Relaxed structures from a DFT study of interstitial Cu in B4C (Cm)

They can include metastable forms and reference structures, such as a clean host or a free molecule. Learned potentials proposed many of the starting structures, and made any amorphous part.

A periodic cell (B252C63Cu, charge +1), relaxed in r2SCAN:
316
Lattice="1.4589 0 13.2618 -10.6971 -8.391 -4.4211 10.6971 -8.391 4.4211" pbc="T T T"
B -8.291 -9.183 -3.092
B -8.322 -7.439 -3.069
B -5.337 -9.756 -2.142
B -5.376 -7.014 -2.149
B -4.465 -11.188 -1.629
B -8.893 -8.354 -1.623
B -4.5 -5.593 -1.633
B -6.246 -11.188 -1.51
B -6.295 -5.589 -1.518
C -5.239 -8.389 -1.319
B -2.224 -5.599 -0.857
B -2.194 -11.188 -0.84
B -6.584 -8.377 -0.842
C -3.533 -11.188 -0.336
C -7.929 -8.386 -0.347
C -3.556 -5.594 -0.339
B -0.023 -16.754 -0.01
C -2.643 -13.983 -0.027
B -4.372 -8.389 0.002
C -2.643 -8.394 -0.027
B -0.023 -5.621 -0.01
C -2.647 -2.798 -0.029
B 0.864 -15.324 0.518
B 0.873 -12.62 0.521
B -3.5 -12.548 0.524
B -3.501 -9.828 0.525
B 0.875 -9.756 0.52
B -7.876 -9.746 0.523
B 0.862 -7.052 0.519
B -7.879 -7.025 0.523
B -3.504 -6.955 0.523
B -3.51 -4.234 0.522
B 0.837 -4.199 0.496
B 0.836 -1.395 0.496
B -2.001 -14.877 1.34
B -1.993 -13.082 1.343
B 2.383 -12.088 1.341
B -6.367 -10.286 1.341
B 2.384 -10.289 1.341
B -1.994 -9.295 1.344
B -2.001 -7.499 1.34
B -6.369 -6.495 1.341
B 2.406 -4.803 1.329
B -2.003 -3.698 1.341
B -2.003 -1.896 1.341
B -0.583 -15.851 1.428
B -0.571 -12.096 1.429
B -0.57 -10.28 1.429
B -4.945 -9.3 1.431
B -4.947 -7.483 1.432
B -0.583 -6.525 1.428
B 2.374 -6.546 1.352
B -0.593 -4.705 1.429
B -0.593 -0.889 1.429
Cu 2.176 -2.797 1.514
B 0.931 -15.331 2.274
B -3.43 -12.561 2.273
B 0.945 -12.605 2.27
B 5.325 -12.559 2.271
B -7.803 -9.763 2.272
B -3.431 -9.814 2.274
B 0.946 -9.771 2.269
B 5.324 -9.816 2.272
B -7.806 -7.016 2.271
B -3.431 -6.969 2.271
B 0.93 -7.044 2.275
B 5.322 -6.971 2.271
B -3.437 -4.221 2.272
B 0.885 -4.235 2.303
B 5.359 -4.228 2.279
B 0.885 -1.359 2.304
B -2.557 -13.984 2.79
B 1.822 -11.188 2.788
B -2.557 -8.393 2.79
B 6.197 -8.393 2.789
B 1.804 -5.631 2.799
B -2.568 -2.797 2.786
B 0.023 -11.187 2.898
B -4.353 -8.391 2.902
B 4.401 -8.395 2.903
B -0.001 -5.63 2.911
C 1.069 -13.97 3.103
C -3.301 -11.188 3.098
C 5.451 -11.188 3.098
C -7.676 -8.391 3.097
C 1.069 -8.406 3.103
C -3.303 -5.595 3.097
C 5.457 -5.596 3.102
C 1.04 -2.797 3.155
B -0.273 -13.968 3.583
B -4.643 -11.188 3.575
B 4.108 -11.188 3.573
B -9.02 -8.386 3.571
B -0.273 -8.407 3.583
B 8.473 -8.386 3.564
B -4.647 -5.594 3.573
B 4.113 -5.608 3.58
B -0.309 -2.797 3.591
C -1.612 -13.984 4.081
C -5.983 -11.188 4.08
C 2.769 -11.188 4.079
C -1.612 -8.391 4.081
C 7.141 -8.391 4.082
C -5.984 -5.595 4.08
C 2.768 -5.599 4.074
C -1.638 -2.797 4.088
B 1.945 -13.98 4.419
C 3.678 -13.983 4.393
B -2.43 -11.187 4.417
C -0.696 -11.189 4.39
B 6.317 -11.187 4.419
B -6.808 -8.391 4.418
C -5.075 -8.392 4.393
B 1.945 -8.395 4.419
C 3.678 -8.395 4.393
B -2.439 -5.597 4.421
C -0.708 -5.604 4.399
B 6.325 -5.595 4.423
C 3.686 -2.797 4.394
B 1.945 -2.796 4.451
B -1.558 -12.622 4.941
B 2.82 -12.547 4.943
B -5.933 -9.827 4.942
B -1.556 -9.754 4.94
B 2.818 -9.829 4.944
B 7.189 -9.752 4.942
B -5.935 -6.954 4.941
B -1.565 -7.035 4.946
B 2.82 -6.961 4.943
B 7.192 -7.03 4.945
B -1.566 -4.162 4.947
B 2.819 -4.238 4.944
B -0.05 -15.879 5.762
B 4.328 -13.085 5.761
B -0.044 -12.088 5.757
B -0.044 -10.288 5.757
B -4.422 -9.291 5.761
B 4.327 -9.292 5.761
B -4.426 -7.491 5.762
B 4.329 -7.491 5.761
B -0.05 -6.497 5.763
B -0.051 -4.695 5.763
B 4.33 -3.699 5.762
B -0.052 -0.9 5.763
B 1.373 -14.892 5.85
B 1.377 -13.074 5.851
B -2.999 -12.096 5.851
B 5.745 -12.097 5.851
B -2.998 -10.279 5.851
B 5.746 -10.279 5.852
B -7.379 -9.303 5.853
B 1.376 -9.301 5.851
B -7.378 -7.482 5.851
B 1.374 -7.484 5.851
B -3.006 -6.506 5.854
B 5.749 -6.502 5.853
B -3.007 -4.689 5.856
B 5.752 -4.684 5.853
B 1.374 -3.708 5.86
B 1.375 -1.885 5.86
B -1.478 -12.61 6.687
B 2.894 -12.562 6.691
B -5.859 -9.811 6.691
B -1.477 -9.766 6.686
B 2.893 -9.813 6.692
B 7.261 -9.764 6.692
B -5.86 -6.966 6.69
B -1.485 -7.018 6.693
B 2.892 -6.969 6.691
B 7.265 -7.015 6.693
B -1.487 -4.173 6.693
B 2.893 -4.222 6.694
B 3.767 -13.985 7.208
B -0.6 -11.188 7.203
B -4.985 -8.389 7.21
B 3.767 -8.391 7.208
B -0.611 -5.596 7.209
B 3.768 -2.797 7.21
B 1.971 -13.984 7.321
B -2.388 -11.187 7.314
B 6.338 -11.187 7.321
B -6.784 -8.383 7.319
B 1.971 -8.391 7.321
B 10.696 -8.354 7.332
B -2.409 -5.596 7.324
B 6.344 -5.593 7.323
B 1.972 -2.796 7.325
C -1.344 -13.981 7.514
C -5.708 -11.188 7.52
C 3.025 -11.188 7.516
C -1.344 -8.394 7.514
C 7.394 -8.39 7.518
C -5.731 -5.593 7.517
C 3.021 -5.594 7.518
C -1.356 -2.797 7.514
B 1.683 -11.188 7.992
B -2.687 -8.375 7.977
B 6.05 -8.391 7.994
B 1.677 -5.599 7.992
C 0.344 -11.188 8.497
C -4.024 -8.382 8.491
C 4.713 -8.39 8.501
C 0.338 -5.595 8.497
B -0.48 -13.984 8.836
C 1.251 -13.986 8.812
B -4.801 -11.188 8.818
C -3.09 -11.189 8.806
B 3.89 -11.187 8.839
C 5.622 -11.189 8.814
C -7.517 -8.37 8.807
B -0.479 -8.391 8.836
C 1.251 -8.391 8.812
B 8.258 -8.387 8.842
C 9.989 -8.382 8.819
B -4.861 -5.588 8.837
C -3.129 -5.593 8.816
B 3.889 -5.593 8.839
C 5.622 -5.595 8.814
B -0.488 -2.796 8.835
C 1.246 -2.798 8.812
B -3.944 -12.635 9.346
B -3.943 -9.741 9.345
B 0.388 -15.421 9.361
B 4.762 -12.624 9.364
B 0.395 -12.549 9.358
B 0.393 -9.828 9.359
B 4.763 -9.752 9.363
B 9.129 -9.823 9.369
B -3.989 -7.026 9.363
B 0.39 -6.955 9.36
B 4.76 -7.031 9.363
B 9.134 -6.951 9.367
B -3.986 -4.154 9.363
B 0.383 -4.235 9.359
B 4.765 -4.158 9.362
B 0.384 -1.359 9.358
B 1.898 -14.886 10.181
B 1.901 -13.085 10.179
B -2.45 -12.089 10.181
B 6.272 -12.089 10.183
B -2.449 -10.288 10.181
B 6.272 -10.288 10.182
B 1.901 -9.291 10.179
B 1.899 -7.491 10.18
B -2.478 -6.495 10.183
B 6.27 -6.494 10.183
B -2.48 -4.693 10.182
B 6.275 -4.695 10.182
B 1.89 -3.698 10.178
B 1.891 -1.896 10.178
B -1.056 -14.892 10.268
B -1.042 -13.077 10.269
B 3.32 -12.097 10.272
B 3.321 -10.279 10.272
B -5.338 -10.212 10.257
B -1.043 -9.298 10.269
B 7.69 -9.296 10.277
B -1.055 -7.484 10.269
B 7.692 -7.478 10.275
B -5.43 -6.486 10.273
B 3.318 -6.502 10.272
B 3.318 -4.682 10.274
B -1.061 -3.707 10.267
B -1.06 -1.887 10.268
B 0.458 -15.403 11.108
B 0.468 -12.561 11.108
B 4.836 -12.609 11.112
B 0.466 -9.814 11.109
B 4.837 -9.766 11.111
B 9.209 -9.811 11.115
B 0.46 -6.973 11.107
B 4.836 -7.019 11.112
B 9.213 -6.966 11.113
B 0.453 -4.222 11.107
B 4.839 -4.174 11.111
B 0.454 -1.371 11.107
B 1.337 -13.982 11.625
B 5.712 -11.188 11.629
B 1.337 -8.394 11.625
B 10.086 -8.39 11.63
B 5.712 -5.596 11.631
B 1.314 -2.797 11.612
B -0.459 -13.982 11.742
B 3.915 -11.187 11.743
B -0.459 -8.393 11.742
B 8.288 -8.387 11.745
B 3.913 -5.601 11.74
B -0.472 -2.796 11.738
C 0.6 -11.188 11.932
C 4.966 -8.392 11.938
C 0.58 -5.599 11.932
B 3.62 -2.797 12.332
B 3.622 -13.972 12.407
B 7.998 -11.188 12.411
B 3.622 -8.404 12.407
B 8.01 -5.61 12.398
C 2.283 -13.976 12.915
C 6.661 -11.188 12.919
C 2.283 -8.4 12.915
C 11.035 -8.39 12.918
C 6.673 -5.603 12.912
C 2.281 -2.797 12.889
C 3.194 -11.189 13.235
C 7.568 -8.394 13.237
C 3.179 -5.617 13.228
B 1.461 -11.188 13.258
B 5.836 -8.396 13.259
B 6.709 -9.831 13.784
B 6.709 -6.959 13.784
B 8.216 -9.293 14.603
B 8.219 -7.491 14.604
B 5.268 -13.069 14.693
B 5.267 -9.307 14.692
B 5.267 -7.499 14.694
B 5.359 -3.773 14.678
C 11.277 -8.386 16.353

A periodic cell (B252C63Cu, charge -1), relaxed in r2SCAN:
316
Lattice="1.4589 0 13.2618 -10.6971 -8.391 -4.4211 10.6971 -8.391 4.4211" pbc="T T T"
B -8.34 -7.462 -3.073
B -8.409 -9.527 -2.906
B -5.372 -7.012 -2.151
B -5.352 -9.79 -2.129
B -4.475 -11.21 -1.623
B -8.895 -8.435 -1.634
B -4.499 -5.589 -1.635
B -6.264 -11.225 -1.489
B -6.294 -5.583 -1.518
C -5.254 -8.398 -1.329
B -6.603 -8.388 -0.858
B -2.2 -11.201 -0.838
B -2.212 -5.59 -0.847
C -3.538 -11.204 -0.332
C -7.936 -8.391 -0.341
C -3.552 -5.593 -0.345
C -2.638 -13.992 -0.018
B -0.013 -11.153 0.014
B -4.378 -8.396 -0.009
C -2.644 -8.395 -0.036
B -0.006 -5.617 0.008
C -2.646 -2.803 -0.027
B -3.498 -12.561 0.533
B 0.858 -12.561 0.517
B -7.877 -9.763 0.514
B -3.498 -9.834 0.515
B 0.871 -9.738 0.532
B -7.884 -7.027 0.514
B -3.502 -6.957 0.514
B 0.874 -7.043 0.527
B -3.503 -4.235 0.524
B 0.862 -4.198 0.532
B 0.735 -15.192 0.56
B 0.864 -1.545 0.6
B 2.373 -12.076 1.346
B -6.368 -10.299 1.341
B -1.993 -9.288 1.337
B -1.996 -7.497 1.335
B -6.372 -6.492 1.332
B 2.382 -6.511 1.349
B -1.992 -3.704 1.346
B -1.999 -1.898 1.329
B -0.586 -15.91 1.446
B -1.992 -14.901 1.356
B -1.989 -13.088 1.352
B -0.578 -12.069 1.446
B -0.573 -10.259 1.445
B 2.38 -10.278 1.352
B -4.943 -9.309 1.418
B -4.947 -7.485 1.419
B -0.571 -6.524 1.437
B -0.576 -4.712 1.447
B 2.379 -4.715 1.352
B -0.56 -0.941 1.411
B 0.921 -15.365 2.283
B -3.429 -12.571 2.279
B 0.939 -12.595 2.272
B 5.319 -12.559 2.264
B -7.807 -9.774 2.258
B -3.424 -9.82 2.26
B 0.945 -9.757 2.282
B 5.326 -9.816 2.277
B -7.81 -7.014 2.257
B -3.428 -6.972 2.261
B 0.946 -7.032 2.278
B 5.329 -6.979 2.279
B -3.429 -4.22 2.271
B 0.941 -4.206 2.284
B 5.341 -4.244 2.28
B 0.855 -1.49 2.341
B -2.555 -13.993 2.798
B 1.816 -11.181 2.794
B -2.554 -8.395 2.779
B 6.211 -8.397 2.796
B 1.821 -5.616 2.796
B -2.558 -2.795 2.79
B 0.022 -11.181 2.909
B -4.341 -8.405 2.874
B 4.409 -8.397 2.911
B 0.025 -5.616 2.906
C 1.066 -13.975 3.104
C -3.297 -11.189 3.096
C 5.451 -11.191 3.098
C -7.677 -8.396 3.062
C 1.085 -8.392 3.113
C -3.284 -5.6 3.089
C 5.46 -5.609 3.107
C 1.052 -2.876 3.153
B -4.631 -5.564 3.546
B -0.275 -13.996 3.571
B -4.64 -11.2 3.57
B 4.106 -11.191 3.568
B -9.011 -8.391 3.567
B -0.263 -8.399 3.567
B 8.524 -8.388 3.608
B 4.114 -5.61 3.58
B -0.285 -2.795 3.603
C -5.97 -5.565 4.039
C -1.61 -13.993 4.089
C -5.979 -11.201 4.074
C 2.77 -11.184 4.082
C -1.603 -8.396 4.07
C 7.165 -8.395 4.082
C 2.775 -5.606 4.085
C -1.63 -2.792 4.09
C -5.052 -8.403 4.342
B 1.939 -13.98 4.416
C 3.676 -13.979 4.39
B -2.426 -11.196 4.417
C -0.696 -11.191 4.397
B 6.319 -11.19 4.42
B -6.784 -8.389 4.358
B 1.954 -8.393 4.428
C 3.686 -8.395 4.405
B -2.417 -5.594 4.411
C -0.689 -5.595 4.396
B 6.326 -5.605 4.43
B 1.949 -2.822 4.433
C 3.687 -2.817 4.405
B -1.558 -12.633 4.946
B 2.814 -12.546 4.941
B -5.925 -9.832 4.913
B -1.554 -9.757 4.938
B 7.192 -9.754 4.944
B -1.54 -7.031 4.933
B -5.887 -6.944 4.855
B -1.564 -4.154 4.946
B 2.824 -9.83 4.95
B 2.827 -6.961 4.953
B 7.198 -7.038 4.952
B 2.823 -4.25 4.955
B -4.409 -9.304 5.725
B -4.383 -7.484 5.68
B -7.336 -7.443 5.728
B -0.054 -15.886 5.764
B 1.37 -14.893 5.847
B 4.323 -13.083 5.754
B -0.048 -12.091 5.763
B -2.995 -10.286 5.843
B -0.045 -10.291 5.762
B -7.371 -9.283 5.802
B 4.33 -9.296 5.773
B 4.332 -7.495 5.775
B -2.978 -6.508 5.827
B -0.04 -6.494 5.764
B -0.049 -4.694 5.766
B 4.33 -3.71 5.773
B -0.055 -0.907 5.767
B 1.373 -13.076 5.851
B -3.001 -12.099 5.855
B 5.748 -12.099 5.851
B 5.749 -10.284 5.856
B 1.379 -9.302 5.856
B 1.381 -7.484 5.858
B 5.753 -6.509 5.861
B -3.008 -4.695 5.851
B 5.752 -4.695 5.86
B 1.38 -3.717 5.865
B 1.375 -1.9 5.85
B -5.779 -6.915 6.569
B -1.483 -12.613 6.693
B 2.889 -12.561 6.689
B -5.86 -9.805 6.662
B -1.48 -9.77 6.686
B 2.893 -9.817 6.699
B 7.265 -9.768 6.693
B -1.477 -7.018 6.683
B 2.896 -6.972 6.703
B 7.265 -7.022 6.701
B -1.49 -4.176 6.693
B 2.893 -4.227 6.704
B -4.938 -8.353 7.098
B -6.784 -8.277 7.144
B 3.764 -13.98 7.194
B -0.608 -11.19 7.209
B 3.769 -8.396 7.221
B -0.612 -5.596 7.21
B 3.766 -2.804 7.211
B 1.968 -13.985 7.32
B -2.404 -11.191 7.319
B 6.342 -11.191 7.329
B 1.972 -8.395 7.328
B 10.705 -8.407 7.339
B -2.411 -5.601 7.316
B 6.345 -5.599 7.334
B 1.971 -2.802 7.327
C -1.353 -13.986 7.52
C 3.021 -11.191 7.523
C -1.329 -8.395 7.505
C 7.392 -8.397 7.527
C -5.856 -5.646 7.523
C 3.023 -5.599 7.531
C -1.364 -2.802 7.521
C -5.8 -11.164 7.555
B 1.68 -11.195 8.004
B -2.667 -8.39 7.971
B 6.051 -8.397 8.007
B 1.678 -5.593 8.002
C 0.338 -11.187 8.5
C -3.988 -8.365 8.486
C 4.715 -8.392 8.514
C -7.467 -7.657 8.465
C 0.337 -5.595 8.499
B -0.482 -13.987 8.841
C 1.247 -13.975 8.815
B -4.861 -11.222 8.844
C -3.128 -11.203 8.812
C 5.619 -11.194 8.827
B -9.073 -8.389 8.793
B -0.477 -8.392 8.838
C 1.253 -8.391 8.819
C 9.985 -8.394 8.822
B -4.929 -5.602 8.815
C -3.146 -5.587 8.804
C 5.621 -5.592 8.83
B -0.488 -2.797 8.839
C 1.248 -2.8 8.818
B 3.888 -11.192 8.851
B 8.255 -8.396 8.853
B 3.89 -5.594 8.855
Cu -5.864 -8.748 8.961
B 0.402 -15.419 9.371
B -3.976 -12.648 9.366
B 4.751 -12.63 9.381
B 0.385 -12.548 9.366
B -3.955 -9.787 9.378
B 0.392 -9.828 9.364
B 4.761 -9.758 9.375
B 9.125 -9.829 9.377
B -3.976 -6.989 9.36
B 0.389 -6.954 9.363
B 4.762 -7.03 9.377
B 9.13 -6.961 9.373
B -4.007 -4.169 9.351
B 0.384 -4.233 9.363
B 4.756 -4.154 9.382
B 0.393 -1.362 9.368
B 1.917 -14.863 10.176
B 1.894 -13.073 10.19
B -2.47 -12.106 10.184
B 6.249 -12.113 10.208
B -2.463 -10.302 10.196
B 6.265 -10.304 10.196
B 1.899 -9.29 10.185
B 1.897 -7.489 10.187
B -2.477 -6.484 10.183
B 6.268 -6.488 10.197
B -2.487 -4.689 10.177
B 6.261 -4.682 10.205
B 1.893 -3.7 10.189
B 1.901 -1.896 10.187
B -1.047 -14.901 10.273
B -1.053 -13.085 10.271
B 3.31 -12.097 10.284
B 3.317 -10.283 10.279
B -1.051 -9.3 10.27
B 7.686 -9.306 10.289
B -1.058 -7.482 10.267
B 7.688 -7.484 10.286
B -5.441 -6.481 10.309
B 3.319 -6.501 10.283
B 3.313 -4.684 10.286
B -1.063 -3.704 10.266
B -1.054 -1.887 10.27
B -5.421 -10.359 10.358
B 0.478 -15.408 11.122
B 0.455 -12.56 11.114
B 0.461 -9.812 11.111
B 4.83 -9.776 11.122
B 9.208 -9.816 11.123
B 0.458 -6.969 11.112
B 4.833 -7.015 11.125
B 9.21 -6.973 11.12
B 0.45 -4.224 11.11
B 4.81 -4.152 11.143
B 0.465 -1.372 11.118
B 4.784 -12.652 11.158
B 5.692 -11.209 11.639
B 1.335 -8.39 11.63
B 10.09 -8.394 11.636
B 5.703 -5.587 11.642
B 1.32 -2.812 11.637
B -0.461 -13.992 11.742
B 1.336 -13.963 11.656
B -0.461 -8.392 11.737
B -0.471 -2.796 11.737
B 3.9 -11.199 11.757
B 8.288 -8.394 11.754
B 3.907 -5.59 11.757
C 0.593 -11.178 11.939
C 4.967 -8.395 11.946
C 0.588 -5.6 11.941
B 7.988 -11.191 12.419
B 3.623 -8.398 12.417
B 8.002 -5.611 12.416
B 3.47 -14.5 12.518
B 3.563 -2.641 12.578
C 6.651 -11.191 12.925
C 2.283 -8.39 12.918
C 11.047 -8.39 12.924
C 6.664 -5.609 12.924
C 2.202 -2.876 12.946
C 2.19 -13.859 12.982
C 3.184 -11.17 13.249
C 7.569 -8.398 13.244
C 3.19 -5.612 13.247
B 5.836 -8.397 13.267
B 6.706 -9.834 13.791
B 6.713 -6.965 13.792
B 8.219 -9.297 14.608
B 8.224 -7.497 14.61
B 5.252 -13.067 14.69
B 5.266 -9.3 14.703
B 5.269 -7.489 14.702
B 5.281 -3.747 14.701
C 11.316 -8.394 16.373

A periodic cell (B252C63Cu, net moment 1 μB), relaxed in r2SCAN:
316
Lattice="1.4589 0 13.2618 -10.6971 -8.391 -4.4211 10.6971 -8.391 4.4211" pbc="T T T"
B -8.289 -9.192 -3.094
B -8.328 -7.44 -3.065
B -5.314 -9.758 -2.139
B -5.375 -7.015 -2.146
B -4.45 -11.188 -1.625
B -8.891 -8.356 -1.625
B -4.501 -5.593 -1.63
B -6.246 -11.187 -1.51
B -6.296 -5.59 -1.516
C -5.233 -8.388 -1.314
B -2.197 -11.188 -0.853
B -2.227 -5.596 -0.854
B -6.581 -8.388 -0.848
C -3.526 -11.188 -0.324
C -7.926 -8.388 -0.346
C -3.559 -5.593 -0.335
C -2.642 -13.982 -0.02
B -4.371 -8.389 0.009
C -2.642 -8.395 -0.021
B -0.03 -5.614 0
C -2.652 -2.797 -0.029
B 0.863 -15.331 0.52
B 0.872 -12.622 0.524
B -3.499 -12.547 0.532
B -3.5 -9.829 0.532
B 0.873 -9.754 0.523
B -7.876 -9.749 0.526
B -7.876 -7.028 0.524
B -3.504 -6.955 0.528
B 0.863 -7.045 0.521
B -3.513 -4.233 0.526
B 0.805 -4.169 0.504
B 0.809 -1.424 0.505
B -2.001 -14.877 1.346
B -1.994 -13.082 1.35
B 2.382 -12.088 1.344
B -6.366 -10.287 1.347
B 2.382 -10.288 1.344
B -2 -7.5 1.346
B -6.368 -6.496 1.344
B 2.406 -4.793 1.324
B -2.007 -3.7 1.345
B -2.006 -1.896 1.344
B -0.583 -15.847 1.434
B -0.571 -12.097 1.432
B -0.571 -10.28 1.433
B -4.946 -9.301 1.438
B -1.995 -9.294 1.35
B -4.946 -7.484 1.437
B -0.584 -6.53 1.436
B 2.368 -6.545 1.359
B -0.601 -4.709 1.437
B -0.6 -0.887 1.436
Cu 2.221 -2.797 1.525
B 0.925 -15.332 2.276
B -3.43 -12.561 2.28
B 0.945 -12.605 2.273
B 5.323 -12.56 2.274
B -7.801 -9.763 2.276
B -3.432 -9.814 2.28
B 0.945 -9.771 2.272
B 5.322 -9.815 2.275
B -7.805 -7.018 2.274
B -3.431 -6.97 2.276
B 0.924 -7.044 2.278
B 5.323 -6.97 2.275
B -3.441 -4.22 2.275
B 0.881 -4.23 2.305
B 5.382 -4.226 2.284
B 0.882 -1.364 2.307
B -2.558 -13.984 2.795
B 1.822 -11.188 2.79
B -2.559 -8.393 2.795
B 6.196 -8.393 2.791
B 1.806 -5.629 2.796
B -2.571 -2.797 2.789
B 0.023 -11.188 2.901
B -4.354 -8.391 2.91
B 4.401 -8.394 2.905
B 0 -5.625 2.916
C 1.071 -13.97 3.106
C -3.304 -11.188 3.106
C 5.449 -11.188 3.1
C -7.675 -8.391 3.103
C 1.071 -8.407 3.107
C -3.305 -5.595 3.102
C 5.464 -5.597 3.108
C 1.042 -2.797 3.161
B -0.272 -13.973 3.579
B -4.646 -11.188 3.587
B 4.106 -11.188 3.575
B -9.018 -8.392 3.582
B -0.274 -8.402 3.577
B 8.47 -8.39 3.567
B -4.648 -5.601 3.579
B 4.115 -5.598 3.573
B -0.304 -2.799 3.603
C -1.61 -13.984 4.085
C -5.986 -11.188 4.086
C 2.769 -11.188 4.083
C -1.611 -8.391 4.084
C 7.138 -8.392 4.086
C -5.986 -5.595 4.083
C 2.771 -5.597 4.075
C -1.64 -2.797 4.088
B 1.947 -13.982 4.421
C 3.68 -13.984 4.396
B -2.429 -11.187 4.423
C -0.693 -11.189 4.394
B 6.313 -11.187 4.423
B -6.808 -8.397 4.428
C -5.075 -8.395 4.401
B 1.947 -8.393 4.422
C 3.679 -8.393 4.397
B 10.668 -8.371 4.42
B -2.439 -5.597 4.425
C -0.708 -5.605 4.402
B 6.326 -5.595 4.43
C 3.691 -2.798 4.398
B 1.944 -2.796 4.456
B -1.557 -12.622 4.945
B 2.82 -12.548 4.946
B -1.555 -9.753 4.944
B 2.819 -9.827 4.947
B 7.185 -9.752 4.946
B -5.933 -6.959 4.944
B -1.565 -7.035 4.95
B 2.821 -6.957 4.945
B 7.192 -7.031 4.95
B -1.568 -4.162 4.949
B 2.82 -4.237 4.948
B -5.936 -9.833 4.959
B -0.05 -15.88 5.766
B 4.327 -13.086 5.764
B -0.042 -12.088 5.76
B -0.041 -10.288 5.759
B -4.429 -9.297 5.774
B 4.327 -9.29 5.765
B -4.428 -7.495 5.767
B 4.329 -7.489 5.765
B -0.051 -6.497 5.766
B -0.052 -4.694 5.764
B 4.331 -3.698 5.769
B -0.052 -0.901 5.765
B 1.375 -14.894 5.852
B 1.377 -13.076 5.853
B -2.998 -12.096 5.856
B 5.742 -12.097 5.855
B -2.998 -10.279 5.857
B 5.743 -10.279 5.856
B -7.383 -9.305 5.863
B 1.377 -9.299 5.853
B -7.377 -7.484 5.854
B 1.375 -7.481 5.853
B -3.007 -6.509 5.858
B 5.75 -6.501 5.859
B -3.007 -4.691 5.859
B 5.753 -4.684 5.86
B 1.375 -3.708 5.864
B 1.375 -1.886 5.865
B -1.475 -12.609 6.691
B 2.894 -12.563 6.694
B -5.868 -9.829 6.713
B -1.474 -9.766 6.689
B 2.893 -9.812 6.695
B 7.258 -9.764 6.695
B -5.862 -6.97 6.693
B -1.485 -7.019 6.696
B 2.893 -6.966 6.694
B 7.265 -7.015 6.698
B -1.489 -4.174 6.693
B 2.895 -4.221 6.699
B 3.767 -13.987 7.211
B -0.595 -11.188 7.204
B -4.99 -8.394 7.214
B 3.767 -8.389 7.212
B -0.611 -5.596 7.211
B 3.767 -2.797 7.216
B 1.972 -13.986 7.323
B -2.381 -11.187 7.321
B 6.335 -11.187 7.324
B -6.788 -8.389 7.321
B 1.972 -8.389 7.324
B 10.697 -8.358 7.337
B -2.41 -5.597 7.327
B 6.343 -5.592 7.332
B 1.969 -2.796 7.33
C -1.343 -13.981 7.518
C -5.743 -11.186 7.547
C 3.026 -11.188 7.518
C -1.343 -8.395 7.518
C 7.392 -8.39 7.522
C -5.732 -5.594 7.52
C 3.022 -5.594 7.525
C -1.361 -2.797 7.511
B 1.684 -11.188 7.995
B -2.688 -8.38 7.982
B 6.05 -8.386 8
B 1.679 -5.593 8.004
C 0.347 -11.188 8.5
C -4.023 -8.381 8.496
C 4.712 -8.389 8.505
C 0.337 -5.595 8.499
B -0.479 -13.983 8.841
C 1.252 -13.987 8.815
B -4.777 -11.186 8.806
C -3.072 -11.188 8.811
B 3.89 -11.187 8.842
C 5.621 -11.188 8.818
C -7.524 -8.378 8.81
B -0.479 -8.392 8.841
C 1.253 -8.39 8.815
B 8.258 -8.387 8.846
C 9.99 -8.381 8.823
B -4.863 -5.589 8.841
C -3.131 -5.593 8.818
B 3.89 -5.586 8.85
C 5.621 -5.59 8.823
B -0.496 -2.796 8.835
C 1.239 -2.798 8.813
B 0.389 -15.422 9.364
B -3.94 -12.631 9.353
B 4.762 -12.624 9.366
B 0.398 -12.549 9.362
B 0.398 -9.827 9.363
B 4.764 -9.751 9.366
B 9.128 -9.824 9.371
B -3.938 -9.745 9.352
B -3.99 -7.028 9.366
B 0.39 -6.954 9.364
B 4.762 -7.025 9.367
B 9.134 -6.95 9.37
B -3.99 -4.155 9.366
B 0.378 -4.232 9.36
B 4.762 -4.15 9.381
B 0.379 -1.361 9.359
B 1.9 -14.889 10.184
B 1.904 -13.088 10.182
B -2.432 -12.083 10.191
B 6.272 -12.089 10.186
B -2.43 -10.294 10.191
B 6.273 -10.287 10.185
B 1.904 -9.288 10.182
B 1.901 -7.487 10.183
B -2.48 -6.495 10.186
B 6.269 -6.489 10.188
B -2.484 -4.693 10.182
B 6.27 -4.689 10.196
B 1.887 -3.695 10.183
B 1.888 -1.898 10.183
B -1.054 -14.891 10.272
B -1.036 -13.075 10.276
B 3.321 -12.097 10.275
B 3.322 -10.278 10.275
B -5.318 -10.203 10.267
B -1.036 -9.301 10.276
B 7.69 -9.294 10.279
B -1.053 -7.485 10.272
B 7.691 -7.476 10.278
B -5.434 -6.488 10.276
B 3.319 -6.499 10.275
B 3.316 -4.677 10.285
B -1.071 -3.706 10.263
B -1.071 -1.888 10.263
B 0.458 -15.405 11.111
B 0.473 -12.563 11.111
B 4.836 -12.61 11.115
B 0.473 -9.813 11.112
B 4.838 -9.765 11.114
B 9.207 -9.81 11.116
B 0.459 -6.971 11.11
B 4.834 -7.014 11.115
B 9.212 -6.966 11.116
B 0.442 -4.22 11.105
B 4.831 -4.155 11.135
B 0.443 -1.373 11.103
B 1.34 -13.985 11.628
B 5.712 -11.188 11.631
B 1.34 -8.392 11.628
B 10.085 -8.39 11.632
B 5.708 -5.591 11.636
B 1.297 -2.797 11.608
B -0.457 -13.982 11.746
B 3.915 -11.187 11.745
B -0.456 -8.392 11.746
B 8.287 -8.386 11.748
B 3.91 -5.594 11.744
B -0.484 -2.796 11.728
C 0.604 -11.188 11.931
C 4.965 -8.391 11.941
C 0.574 -5.598 11.935
B 3.621 -13.983 12.411
B 7.997 -11.188 12.418
B 3.621 -8.393 12.412
B 8.009 -5.606 12.404
B 3.646 -2.802 12.638
C 2.283 -13.979 12.919
C 6.659 -11.188 12.923
C 2.283 -8.397 12.92
C 11.034 -8.39 12.92
C 6.675 -5.604 12.918
C 2.198 -2.797 12.888
C 3.194 -11.188 13.238
C 7.565 -8.393 13.24
C 3.172 -5.611 13.232
B 1.46 -11.187 13.26
B 5.833 -8.394 13.263
B 6.705 -9.83 13.788
B 6.708 -6.958 13.787
B 8.212 -9.292 14.603
B 8.218 -7.491 14.607
B 5.266 -13.07 14.696
B 5.265 -9.306 14.696
B 5.263 -7.497 14.698
B 5.377 -3.781 14.687
C 11.271 -8.387 16.356
